Relaxed structures: F-43m YNiSb(110) on P42/nmc ZrO2(100)

2 cells of YNiSb(110) on 3 of ZrO2(100), with [001] along [011]; the film is strained by +0.9% and −1.3% in the plane and +0.3% along its normal. The learned potential PET-MAD placed the film on the substrate, for up to three pairs of terminations. DFT then relaxed up to 6 Å on each side of the interface, with the rest of the substrate held and the rest of the film rigid, and the same atoms of each slab alone.

The strained slab of F-43m YNiSb(110) alone (20 Ni, 20 Sb and 20 Y atoms), relaxed in r2SCAN+rVV10:
60
Lattice="3.5958 5.2012 0 -7.1917 5.2012 0 0 0 33.6" pbc="T T F"
Y -1.765 4.746 6.736
Y -5.361 7.346 6.736
Sb 0.038 7.321 6.654
Sb -3.558 9.922 6.654
Ni 0.972 4.779 6.946
Ni -2.624 7.38 6.946
Sb 0.042 3.447 8.947
Sb -3.554 6.047 8.947
Ni -2.606 3.52 8.967
Ni -6.202 6.12 8.967
Y 1.842 6.072 8.962
Y -1.754 8.672 8.962
Y -1.748 4.776 11.196
Ni 0.956 4.758 11.213
Y -5.344 7.376 11.196
Ni -2.64 7.358 11.213
Sb 0.056 7.371 11.203
Sb -3.54 9.971 11.203
Ni -2.639 3.461 13.436
Sb 0.053 3.467 13.434
Ni -6.235 6.062 13.436
Sb -3.543 6.067 13.434
Y 1.842 6.067 13.435
Y -1.754 8.667 13.435
Y -1.754 4.766 15.673
Ni 0.957 4.761 15.674
Y -5.35 7.367 15.673
Ni -2.639 7.362 15.674
Sb 0.053 7.367 15.673
Sb -3.543 9.968 15.673
Ni -2.639 3.461 17.913
Sb 0.053 3.467 17.911
Ni -6.235 6.062 17.913
Sb -3.543 6.067 17.911
Y 1.842 6.067 17.911
Y -1.754 8.667 17.911
Y -1.754 4.766 20.15
Y -5.35 7.367 20.15
Sb 0.053 7.367 20.149
Sb -3.543 9.968 20.149
Ni 0.957 4.761 20.151
Ni -2.639 7.362 20.151
Ni -2.639 3.461 22.389
Sb 0.053 3.467 22.388
Ni -6.235 6.062 22.389
Sb -3.543 6.067 22.388
Y 1.842 6.067 22.388
Y -1.754 8.667 22.388
Y -1.751 4.775 24.618
Ni 0.97 4.782 24.626
Y -5.347 7.375 24.618
Ni -2.626 7.383 24.626
Sb 0.048 7.357 24.639
Sb -3.547 9.957 24.639
Ni -2.61 3.516 26.676
Ni -6.206 6.117 26.676
Sb 0.025 3.408 26.932
Sb -3.571 6.009 26.932
Y 1.815 6.033 26.873
Y -1.78 8.633 26.873
